Relaxed structures: Im-3m Ta(110) on I-42d ZnSiAs2(101)

9 cells of Ta(110) on 2 of ZnSiAs2(101), with [1-13] along [010]; the film is strained by +3.0% and −3.7% in the plane and +0.2% along its normal. The learned potential PET-MAD placed the film on the substrate, for up to three pairs of terminations. DFT then relaxed up to 6 Å on each side of the interface, with the rest of the substrate held and the rest of the film rigid, and the same atoms of each slab alone.

The interface (40 As, 20 Si, 45 Ta and 20 Zn atoms), relaxed in r2SCAN+rVV10:
125
Lattice="5.5918 0 0 0 12.2522 0 0 0 48" pbc="T T F"
As 1.811 1.494 6.517
Zn 0.092 0.059 7.033
Zn 0.426 3.081 7.75
As 1.569 5.228 7.919
As 4.024 11.009 8.008
Si 2.779 0.737 8.532
As 1.378 8.838 8.966
Si 0.317 6.821 9.053
As 4.142 2.592 9.21
Si 2.823 4.456 9.777
Si 5.558 10.576 9.796
As 1.399 0.14 10.386
As 4.135 6.328 10.423
Zn 2.725 8.251 11.002
Zn 0.024 2.031 11.069
As 1.479 3.9 11.662
As 4.254 10.025 11.683
Zn 0 5.745 12.294
Zn 2.796 11.871 12.294
As 4.194 1.502 12.978
As 1.398 7.628 12.978
Si 2.796 3.32 13.537
Si 0 9.446 13.537
As 4.123 5.171 14.159
As 1.327 11.297 14.159
Si 0 0.895 14.781
Si 2.796 7.021 14.781
As 1.398 2.713 15.341
As 4.194 8.84 15.341
Zn 0 4.596 16.025
Zn 2.796 10.722 16.025
As 4.264 0.321 16.647
As 1.468 6.447 16.647
Zn 2.796 2.171 17.269
Zn 0 8.297 17.269
As 4.194 4.054 17.954
As 1.398 10.18 17.954
Si 2.796 5.872 18.513
Si 0 11.998 18.513
As 1.327 1.597 19.135
As 4.123 7.723 19.135
Si 0 3.447 19.757
Si 2.796 9.573 19.757
As 1.398 5.266 20.316
As 4.194 11.392 20.316
Zn 2.796 1.022 21.001
Zn 0 7.148 21.001
As 4.264 2.873 21.623
As 1.468 8.999 21.623
Zn 2.796 4.723 22.245
Zn 0 10.849 22.245
As 1.398 0.48 22.929
As 4.194 6.606 22.929
Si 0 2.298 23.488
Si 2.796 8.424 23.488
As 1.327 4.149 24.11
As 4.123 10.275 24.11
Si 0 5.999 24.732
Si 2.796 12.125 24.732
As 4.194 1.691 25.291
As 1.398 7.817 25.291
Zn 2.803 3.543 25.934
Zn 0.031 9.753 25.999
As 4.267 5.384 26.573
As 1.386 11.694 26.584
Zn 3.082 7.466 26.981
Zn 5.404 1.152 27.397
As 1.492 2.865 27.882
As 4.129 9.386 27.937
Si 0.169 4.773 28.318
Si 2.676 11.131 28.452
As 1.708 6.482 28.672
As 4.065 0.569 29.568
Si 2.161 2.075 30.082
Zn 2.375 4.939 30.347
Zn 4.105 9.243 30.289
As 1.117 10.846 30.325
As 5.162 3.914 30.504
As 4.65 6.754 30.557
Si 1.465 7.786 30.632
Ta 4.301 1.81 32.144
Ta 4.847 11.403 32.108
Ta 1.828 0.41 32.235
Ta 1.283 3.102 32.277
Ta 2.465 9.94 32.355
Ta 3.717 4.525 32.514
Ta 0.641 5.836 32.457
Ta 3.085 7.247 32.504
Ta 5.535 8.682 32.456
Ta 0.262 1.103 34.608
Ta 3.393 12.027 34.629
Ta 2.771 2.419 34.668
Ta 5.262 3.768 34.735
Ta 4.022 9.344 34.723
Ta 0.91 10.708 34.669
Ta 2.128 5.169 34.762
Ta 4.633 6.555 34.783
Ta 1.532 7.954 34.766
Ta 1.835 0.428 37.022
Ta 4.321 1.79 37.022
Ta 1.214 3.151 37.022
Ta 3.699 4.512 37.022
Ta 0.593 5.874 37.022
Ta 3.078 7.235 37.022
Ta 5.563 8.596 37.022
Ta 2.457 9.958 37.022
Ta 4.942 11.319 37.022
Ta 0.281 1.108 39.386
Ta 2.767 2.469 39.386
Ta 5.252 3.83 39.386
Ta 2.145 5.192 39.386
Ta 4.63 6.553 39.386
Ta 1.524 7.914 39.386
Ta 4.009 9.276 39.386
Ta 0.903 10.637 39.386
Ta 3.388 11.998 39.386
Ta 1.833 0.431 41.588
Ta 4.318 1.792 41.588
Ta 1.212 3.153 41.588
Ta 3.697 4.515 41.588
Ta 0.59 5.876 41.588
Ta 3.075 7.237 41.588
Ta 5.561 8.599 41.588
Ta 2.454 9.96 41.588
Ta 4.939 11.322 41.588

The slab of I-42d ZnSiAs2(101) alone (40 As, 20 Si and 20 Zn atoms), relaxed in r2SCAN+rVV10:
80
Lattice="5.5918 0 0 0 12.2522 0 0 0 38.4" pbc="T T F"
As 1.811 1.494 6.587
Zn 0.092 0.059 7.102
Zn 0.426 3.081 7.819
As 1.569 5.228 7.989
As 4.024 11.009 8.078
Si 2.779 0.737 8.601
As 1.378 8.838 9.035
Si 0.317 6.821 9.122
As 4.142 2.592 9.28
Si 2.823 4.456 9.847
Si 5.558 10.576 9.866
As 1.399 0.14 10.456
As 4.135 6.328 10.492
Zn 0.024 2.031 11.139
Zn 2.725 8.251 11.071
As 1.479 3.9 11.731
As 4.254 10.025 11.753
Zn 0 5.745 12.363
Zn 2.796 11.871 12.363
As 4.194 1.502 13.048
As 1.398 7.628 13.048
Si 2.796 3.32 13.607
Si 0 9.446 13.607
As 4.123 5.171 14.229
As 1.327 11.297 14.229
Si 0 0.895 14.851
Si 2.796 7.021 14.851
As 1.398 2.713 15.41
As 4.194 8.84 15.41
Zn 0 4.596 16.095
Zn 2.796 10.722 16.095
As 4.264 0.321 16.717
As 1.468 6.447 16.717
Zn 2.796 2.171 17.339
Zn 0 8.297 17.339
As 4.194 4.054 18.023
As 1.398 10.18 18.023
Si 2.796 5.872 18.583
Si 0 11.998 18.583
As 1.327 1.597 19.205
As 4.123 7.723 19.205
Si 0 3.447 19.826
Si 2.796 9.573 19.826
As 1.398 5.266 20.386
As 4.194 11.392 20.386
Zn 2.796 1.022 21.07
Zn 0 7.148 21.07
As 4.264 2.873 21.692
As 1.468 8.999 21.692
Zn 2.796 4.723 22.314
Zn 0 10.849 22.314
As 1.398 0.48 22.999
As 4.194 6.606 22.999
Si 0 2.298 23.558
Si 2.796 8.424 23.558
As 1.327 4.149 24.18
As 4.123 10.275 24.18
Si 0 5.999 24.802
Si 2.796 12.125 24.802
As 4.194 1.691 25.361
As 1.398 7.817 25.361
Zn 2.827 3.59 26.009
Zn 5.588 9.7 26.047
As 4.284 5.431 26.68
As 1.46 11.548 26.659
Zn 5.522 1.074 27.349
Zn 2.814 7.296 27.271
As 1.339 3.009 27.897
As 4.192 9.174 27.96
Si 0.041 4.879 28.548
Si 2.763 10.99 28.543
As 1.354 6.732 29.142
Si 3.137 2.524 29.224
As 4.162 0.488 29.381
Si 5.577 8.575 29.805
As 1.227 10.553 30.324
As 4.384 4.092 30.398
Zn 3.248 6.247 30.575
Zn 2.9 9.265 31.323
As 4.626 7.828 31.828

The strained slab of Im-3m Ta(110) alone (45 Ta atoms), relaxed in r2SCAN+rVV10:
45
Lattice="5.5918 0 0 0 12.2522 0 0 0 22.4" pbc="T T F"
Ta 1.801 0.425 6.615
Ta 4.286 1.787 6.614
Ta 1.18 3.148 6.614
Ta 3.665 4.51 6.614
Ta 0.558 5.871 6.614
Ta 3.043 7.232 6.614
Ta 5.528 8.594 6.614
Ta 2.422 9.955 6.614
Ta 4.907 11.317 6.614
Ta 0.247 1.105 8.86
Ta 2.732 2.467 8.86
Ta 5.218 3.828 8.86
Ta 2.111 5.189 8.86
Ta 4.596 6.551 8.86
Ta 1.489 7.912 8.86
Ta 3.974 9.273 8.86
Ta 0.868 10.635 8.86
Ta 3.353 11.996 8.86
Ta 1.8 0.423 11.2
Ta 4.285 1.784 11.2
Ta 1.179 3.145 11.2
Ta 3.664 4.507 11.2
Ta 0.557 5.868 11.2
Ta 3.043 7.229 11.2
Ta 5.528 8.591 11.2
Ta 2.421 9.952 11.2
Ta 4.907 11.313 11.2
Ta 0.246 1.102 13.563
Ta 2.731 2.463 13.563
Ta 5.216 3.825 13.563
Ta 2.11 5.186 13.563
Ta 4.595 6.547 13.563
Ta 1.489 7.909 13.563
Ta 3.974 9.27 13.563
Ta 0.867 10.632 13.563
Ta 3.353 11.993 13.563
Ta 1.798 0.425 15.766
Ta 4.283 1.786 15.766
Ta 1.176 3.148 15.766
Ta 3.661 4.509 15.766
Ta 0.555 5.87 15.766
Ta 3.04 7.232 15.766
Ta 5.525 8.593 15.766
Ta 2.419 9.955 15.766
Ta 4.904 11.316 15.766
